Relaxed surfaces of Ga4P10Si9Te3 (Pm-3)

Miller indices refer to the conventional cell with roughly a = 10.1 Å. A slab's termination, or an adsorbate's site, needn't be the most stable one. Unless it was free, the lattice is the bulk crystal's, which may come from another functional.

A (301) slab (32 Ga, 80 P, 72 Si and 24 Te atoms), relaxed in r2SCAN+rVV10 with the first 104 atoms held:
208
Lattice="10.0132 0 0 0 31.6646 0 0 0 29.1695" pbc="T T F"
P 0 15.698 11.499
Si 5.007 25.463 11.549
P 1.12 29.48 11.639
P 8.893 29.48 11.639
P 3.105 20.061 11.772
P 6.908 20.061 11.772
Te 5.007 29.383 11.93
Si 5.007 14.749 12.026
Te 0 5.261 12.117
Si 0 13.473 12.163
Si 5.007 21.327 12.194
Ga 1.869 27.316 12.221
Ga 8.144 27.316 12.221
P 3.211 11.53 12.313
P 6.802 11.53 12.313
Si 3.839 6.094 12.394
Si 6.174 6.094 12.394
Si 1.921 2.797 12.526
Si 8.093 2.797 12.526
P 0 25.906 12.54
P 3.211 0.895 12.554
P 6.802 0.895 12.554
Ga 1.869 16.635 12.6
Ga 8.144 16.635 12.6
Si 2.454 7.916 13.002
Si 7.559 7.916 13.002
Te 2.798 23.748 13.002
Te 7.215 23.748 13.002
P 3.211 14.937 13.449
P 6.802 14.937 13.449
Ga 1.869 30.862 13.403
Ga 8.144 30.862 13.403
Si 1.921 13.035 13.477
Si 8.093 13.035 13.477
P 0 21.591 13.463
Si 3.839 9.738 13.609
Si 6.174 9.738 13.609
P 3.211 4.302 13.69
P 6.802 4.302 13.69
Si 0 2.359 13.84
Ga 1.869 20.181 13.782
Ga 8.144 20.181 13.782
Si 5.007 26.17 13.809
Te 0 10.571 13.886
Si 5.007 1.083 13.977
Te 5.007 18.114 14.073
P 3.105 27.436 14.231
P 6.908 27.436 14.231
P 1.12 18.017 14.364
P 8.893 18.017 14.364
P 0 0.134 14.504
Si 5.007 22.034 14.455
Si 5.007 3.298 14.715
P 0 25.198 14.665
P 1.12 7.315 14.805
P 8.893 7.315 14.805
P 3.105 29.561 14.939
P 6.908 29.561 14.939
Te 5.007 7.218 15.096
Si 5.007 24.248 15.193
Te 0 14.761 15.283
Si 0 22.972 15.33
Ga 1.869 5.151 15.387
Ga 8.144 5.151 15.387
Si 5.007 30.826 15.361
P 3.211 21.029 15.48
P 6.802 21.029 15.48
Si 3.839 15.593 15.561
Si 6.174 15.593 15.561
P 0 3.741 15.707
P 3.211 10.394 15.721
P 6.802 10.394 15.721
Si 1.921 12.297 15.692
Si 8.093 12.297 15.692
Ga 1.869 26.134 15.767
Ga 8.144 26.134 15.767
Te 2.798 1.583 16.168
Te 7.215 1.583 16.168
Si 2.454 17.416 16.168
Si 7.559 17.416 16.168
Ga 1.869 8.697 16.569
Ga 8.144 8.697 16.569
Si 1.921 22.534 16.644
Si 8.093 22.534 16.644
P 3.211 24.437 16.615
P 6.802 24.437 16.615
P 0 31.09 16.629
Si 3.839 19.238 16.775
Si 6.174 19.238 16.775
P 3.211 13.802 16.856
P 6.802 13.802 16.856
Ga 1.869 29.68 16.949
Ga 8.144 29.68 16.949
Si 5.007 4.005 16.975
Si 0 11.859 17.006
Si 5.007 10.583 17.143
Te 0 20.07 17.053
Te 5.007 27.613 17.24
P 3.105 5.27 17.397
P 6.908 5.27 17.397
P 1.12 27.516 17.531
P 8.893 27.516 17.531
Si 5.007 31.533 17.621
P 0 9.633 17.671
P 0 2.611 7.047
Si 5.007 3.008 7.784
P 1.135 30.427 7.771
P 8.878 30.427 7.771
Te 5.007 30.623 7.83
Te 0 25.763 7.939
Ga 1.456 1.093 8.015
Ga 8.557 1.093 8.015
P 0 6.038 8.147
Si 5.007 5.372 8.624
Si 0 3.882 8.947
Te 3.603 13.021 8.973
Te 6.41 13.021 8.973
P 3.18 23.133 9.013
P 6.834 23.133 9.013
P 3.296 2.062 9.076
P 6.717 2.062 9.076
Si 1.819 24.882 9.587
Si 8.194 24.882 9.587
Si 3.878 28.559 9.569
Si 6.135 28.559 9.569
Ga 1.475 6.601 9.827
Ga 8.538 6.601 9.827
Si 2.228 30.238 9.755
Si 7.785 30.238 9.755
P 0 12.326 10.141
Si 1.979 3.482 10.292
Si 8.035 3.482 10.292
P 3.346 5.339 10.263
P 6.667 5.339 10.263
Si 3.828 0.281 10.374
Si 6.185 0.281 10.374
Si 5.007 23.312 10.487
P 3.185 26.482 10.486
P 6.828 26.482 10.486
Te 0 0.919 10.694
Ga 2.279 21.996 10.803
Ga 7.734 21.996 10.803
Te 5.007 8.587 10.866
P 3.043 17.985 10.881
P 6.97 17.985 10.881
Si 0 24.364 10.991
Ga 1.426 10.807 11.115
Ga 8.587 10.807 11.115
Si 5.007 12.588 11.088
P 1.124 8.475 11.205
P 8.889 8.475 11.205
P 0 22.159 11.362
Si 5.007 17.19 11.648
Si 5.007 8.223 17.457
P 0 3.144 17.796
Si 5.007 12.86 17.841
P 1.121 16.765 17.988
P 8.892 16.765 17.988
Si 0 0.955 18.186
Ga 2.291 3.36 18.339
Ga 7.722 3.36 18.339
Te 5.007 16.696 18.258
Te 0 24.336 18.439
P 3.088 7.659 18.459
P 6.926 7.659 18.459
Ga 1.744 14.517 18.643
Ga 8.269 14.517 18.643
Si 5.007 2.022 18.657
P 3.185 30.496 18.684
P 6.828 30.496 18.684
Si 1.903 21.713 18.822
Si 8.111 21.713 18.822
Si 3.833 24.984 18.817
Si 6.18 24.984 18.817
P 3.167 19.818 18.88
P 6.846 19.818 18.88
P 0 12.995 18.972
Si 2.241 26.708 19.419
Si 7.772 26.708 19.419
Si 1.824 0.443 19.584
Si 8.19 0.443 19.584
Si 3.873 28.416 19.583
Si 6.14 28.416 19.583
Te 3.593 10.143 19.691
Te 6.42 10.143 19.691
Si 5.007 14.436 19.667
Ga 1.745 18.118 19.874
Ga 8.269 18.118 19.874
P 3.286 23.14 20.042
P 6.728 23.14 20.042
P 3.172 2.199 20.13
P 6.841 2.199 20.13
Si 5.007 20.012 20.205
Si 0 21.259 20.193
P 3.042 14.683 20.691
P 6.971 14.683 20.691
Si 5.007 17.64 20.695
P 0 19.171 21.039
Ga 1.449 24.106 21.131
Ga 8.564 24.106 21.131
Te 0 31.224 21.229
Te 5.007 26.243 21.33
P 3.055 16.807 21.413
P 6.958 16.807 21.413
Si 5.007 22.237 21.409
P 1.137 26.441 21.389
P 8.876 26.441 21.389
P 0 22.58 22.082
